Relaxed structures from a DFT study of P substituting for Al at the Σ3 (112)[1-10] symmetric tilt grain boundary in CsCl-type NiAl

They can include metastable forms and reference structures, such as a clean host or a free molecule. Learned potentials proposed many of the starting structures, and made any amorphous part.

A slab (Al87Ni88P), relaxed in r2SCAN with the first 24 atoms held:
176
Lattice="8.0999 4.9602 0 -8.0999 4.9602 0 0 0 37.57" pbc="T T F"
Al -3.037 2.486 18.064
Al 1.013 2.486 18.064
Ni -7.087 4.933 18.107
Ni -3.037 4.933 18.107
Ni 1.013 4.933 18.107
Ni 5.063 4.933 18.107
Al -3.037 7.446 18.064
Al 1.013 7.446 18.064
Al -1.012 0.849 19.371
Ni -5.062 3.335 19.375
Ni -1.012 3.335 19.375
Ni 3.038 3.335 19.375
Al -5.062 5.809 19.371
Al -1.012 5.809 19.371
Al 3.038 5.809 19.371
Ni -1.012 8.295 19.375
Ni -7.087 4.955 20.629
Ni -3.037 4.955 20.629
Ni 1.013 4.955 20.629
Ni 5.063 4.955 20.629
Al -3.037 2.508 20.678
Al 1.013 2.507 20.678
Al -3.037 7.468 20.678
Al 1.013 7.468 20.678
P -1.013 5.957 5.6
Al -3.019 4.096 6.465
Al 0.991 4.097 6.465
Al 5.084 4.109 6.496
Al 0.989 9.069 6.496
Ni 1.008 1.588 6.635
Ni -2.938 6.535 6.576
Ni 0.91 6.536 6.576
Ni 5.064 6.548 6.635
Al -1.013 2.475 7.508
Al 3.057 2.476 7.469
Al 3.017 7.436 7.47
Ni -5.046 4.985 7.576
Ni 3.018 4.985 7.577
Ni 7.086 4.995 7.637
Al -1.013 7.493 7.615
Ni -1.014 4.948 7.68
Al 1.027 0.816 8.829
Ni -3.048 3.3 8.783
Ni 1.023 3.3 8.782
Ni 5.044 3.302 8.806
Al -3.046 5.782 8.828
Al 1.02 5.782 8.828
Al 5.046 5.776 8.829
Ni 1.03 8.262 8.806
Ni -1.012 1.661 9.932
Al -5.056 4.154 9.925
Al 3.03 4.155 9.925
Ni -5.066 6.651 9.941
Ni 3.041 6.651 9.941
Al -1.013 9.1 9.95
Al -1.012 4.13 9.961
Ni -1.012 6.624 9.984
Al -3.036 2.475 11.125
Al 1.012 2.475 11.125
Ni -7.082 4.945 11.14
Ni -3.043 4.947 11.149
Ni 1.019 4.947 11.149
Ni 5.057 4.944 11.14
Al -3.042 7.434 11.136
Al 1.017 7.434 11.136
Al -1.012 0.824 12.289
Ni -5.056 3.312 12.275
Ni -1.012 3.292 12.275
Ni 3.032 3.312 12.275
Al -5.064 5.796 12.289
Al -1.012 5.782 12.306
Al 3.039 5.796 12.289
Ni -1.012 8.254 12.28
Ni 1.011 1.665 13.474
Al -3.035 4.14 13.467
Al 1.01 4.14 13.467
Al 5.061 4.141 13.463
Ni -3.041 6.627 13.485
Ni 1.016 6.627 13.486
Ni 5.065 6.626 13.474
Al 1.015 9.101 13.463
Al -1.012 2.483 14.645
Al 3.035 2.489 14.642
Ni -5.062 4.974 14.627
Ni -1.012 4.97 14.637
Ni 3.038 4.974 14.627
Ni 7.088 4.963 14.621
Al -1.012 7.444 14.646
Al 3.041 7.449 14.642
Al 1.01 0.831 15.804
Ni -3.035 3.328 15.791
Ni 1.012 3.327 15.791
Ni 5.061 3.328 15.789
Al -3.038 5.792 15.808
Al 1.014 5.791 15.808
Al 5.065 5.791 15.804
Ni 1.015 8.288 15.788
Ni -1.012 1.653 17.021
Al -5.062 4.143 16.984
Al -1.012 4.141 16.987
Al 3.038 4.143 16.984
Ni -5.064 6.613 17.015
Ni -1.012 6.612 17.018
Ni 3.039 6.613 17.015
Al -1.012 9.103 16.983
Ni -1.012 1.672 21.721
Ni -5.06 6.627 21.722
Ni -1.012 6.631 21.724
Ni 3.037 6.627 21.723
Al -5.062 4.158 21.756
Al -1.012 4.162 21.762
Al 3.038 4.158 21.756
Al -1.012 9.121 21.755
Al 1.013 0.849 22.931
Al -3.034 5.81 22.936
Al 1.011 5.81 22.936
Al 5.063 5.81 22.931
Ni -3.039 3.347 22.957
Ni 1.015 3.347 22.957
Ni 5.066 3.347 22.955
Ni 1.01 8.306 22.956
Al -1.012 2.502 24.087
Al 3.043 2.499 24.089
Ni -5.063 4.985 24.103
Ni -1.012 4.989 24.125
Ni 3.039 4.985 24.103
Ni 7.088 4.987 24.102
Al -1.012 7.461 24.097
Al 3.034 7.459 24.089
Ni 1.014 1.686 25.264
Al -3.039 4.167 25.288
Al 1.015 4.167 25.288
Al 5.065 4.164 25.285
Ni -3.031 6.644 25.278
Ni 1.007 6.644 25.278
Ni 5.062 6.647 25.264
Al 1.011 9.124 25.286
Al -1.013 0.848 26.425
Ni -5.066 3.309 26.43
Ni -1.012 3.32 26.421
Ni 3.043 3.309 26.43
Al -5.066 5.804 26.427
Al 3.041 5.804 26.428
Ni -1.012 8.275 26.447
Al -1.012 5.821 26.474
Al -3.038 2.514 27.627
Al 1.013 2.514 27.626
Ni -7.097 5.013 27.62
Ni -3.048 5.012 27.625
Ni 1.022 5.012 27.625
Ni 5.072 5.012 27.62
Al -3.03 7.468 27.638
Al 1.004 7.469 27.639
Ni -1.013 1.666 28.738
Al -5.071 4.134 28.732
Al -1.013 4.145 28.709
Al 3.045 4.134 28.731
Ni -5.069 6.611 28.75
Ni 3.043 6.611 28.75
Al -1.013 9.086 28.755
Ni -1.013 6.652 28.882
Ni 5.043 3.357 29.914
Ni 1.03 8.317 29.915
Ni -3.041 3.343 29.954
Ni 1.014 3.343 29.954
Al 1.027 0.845 30.067
Al -3.008 5.833 30.062
Al 0.981 5.833 30.063
Al 5.048 5.805 30.068
Ni -1.013 4.775 30.884
Ni -5.039 4.916 30.913
Ni 3.012 4.916 30.912
Ni 7.088 4.946 30.909
Al -1.013 2.424 31.057
Al 3.052 2.486 31.056
Al 3.022 7.446 31.056
